Relaxed point defects in InGa2As3 (Cc)

Each is one defect in a periodic cell, named by the atoms that it adds and removes. Nearby atoms may have rearranged, and its site needn't be the most stable one. Unless it was free, the lattice is the bulk crystal's, which may come from another functional.

Mg in place of one In atom (As48Ga32In15Mg, charge -1), relaxed in r2SCAN+rVV10:
96
Lattice="4.6744 0 -13.3538 -14.1707 0 -0.0092 -7.0854 12.2926 -0.0046" pbc="T T T"
Ga -2.416 5.124 -13.35
In -13.05 7.212 -13.356
In -5.964 7.196 -13.353
Ga -9.504 9.168 -13.355
Mg -9.507 1.061 -13.346
In -2.411 1.056 -13.349
Ga -5.971 2.991 -13.346
Ga 1.148 3.029 -13.339
Ga -9.528 5.104 -13.345
Ga -2.451 9.184 -13.341
Ga -13.052 11.302 -13.346
Ga -5.931 11.258 -13.345
As -3.612 11.186 -12.659
As -7.183 4.996 -12.635
As -0.095 5.006 -12.626
As -10.722 11.149 -12.631
As -7.082 1.003 -12.503
As 0.06 1.001 -12.474
As -10.722 3.162 -12.508
As -3.657 3.196 -12.486
As -3.492 7.144 -12.472
As -10.576 7.154 -12.479
As -14.291 9.348 -12.496
As -7.201 9.339 -12.487
Ga -7.114 1.022 -10.064
Ga -10.687 3.141 -10.064
In -3.587 11.232 -10.072
Ga -0.031 1.021 -10.016
Ga -3.587 3.125 -10.018
In -7.138 5.078 -10.032
In -0.042 5.093 -10.023
Ga -10.671 7.17 -10.022
Ga -3.589 7.168 -10.015
Ga -14.223 9.281 -10.029
Ga -7.129 9.272 -10.02
In -10.674 11.242 -10.028
As -4.804 1.146 -9.277
As 2.294 1.143 -9.287
As -8.344 7.286 -9.287
As -1.261 7.29 -9.283
As -8.375 2.939 -9.163
As -11.912 9.1 -9.152
As -15.293 11.3 -9.151
As -1.278 2.951 -9.146
As -11.746 5.148 -9.134
As -4.667 5.141 -9.135
As -4.819 9.103 -9.144
As -8.204 11.29 -9.138
In -11.844 1.055 -6.696
In -4.754 1.058 -6.68
Ga -8.303 3.018 -6.698
Ga -1.211 3.02 -6.678
Ga -11.84 5.128 -6.682
Ga -4.755 5.122 -6.676
In -15.385 7.202 -6.689
In -8.299 7.203 -6.685
Ga -11.844 9.17 -6.684
Ga -4.758 9.17 -6.678
Ga -15.385 11.275 -6.695
Ga -8.291 11.272 -6.679
As -9.513 5.002 -5.948
As -2.43 5.002 -5.939
As -5.969 11.149 -5.935
As -13.062 11.152 -5.947
As -9.373 1.005 -5.799
As -2.289 1.003 -5.798
As -13.074 3.198 -5.814
As -5.998 3.194 -5.804
As -5.828 7.15 -5.794
As -12.915 7.153 -5.797
As -16.619 9.343 -5.814
As -9.535 9.342 -5.809
Ga -9.468 1.02 -3.338
Ga -2.338 1.022 -3.338
Ga -13.033 3.092 -3.346
Ga -5.917 3.125 -3.334
In -9.47 5.084 -3.341
In -2.377 5.082 -3.33
Ga -13.009 7.162 -3.337
Ga -5.921 7.175 -3.333
Ga -16.556 9.278 -3.343
Ga -9.462 9.276 -3.337
In -13 11.238 -3.342
In -5.947 11.278 -3.326
As -7.141 1.143 -2.604
As -10.68 7.29 -2.608
As -3.593 7.288 -2.603
As -0.058 1.153 -2.532
As -10.709 2.949 -2.471
As -3.612 2.94 -2.462
As -14.076 5.135 -2.457
As -6.997 5.143 -2.457
As -14.244 9.098 -2.472
As -7.153 9.104 -2.464
As -17.632 11.288 -2.459
As -10.534 11.295 -2.458
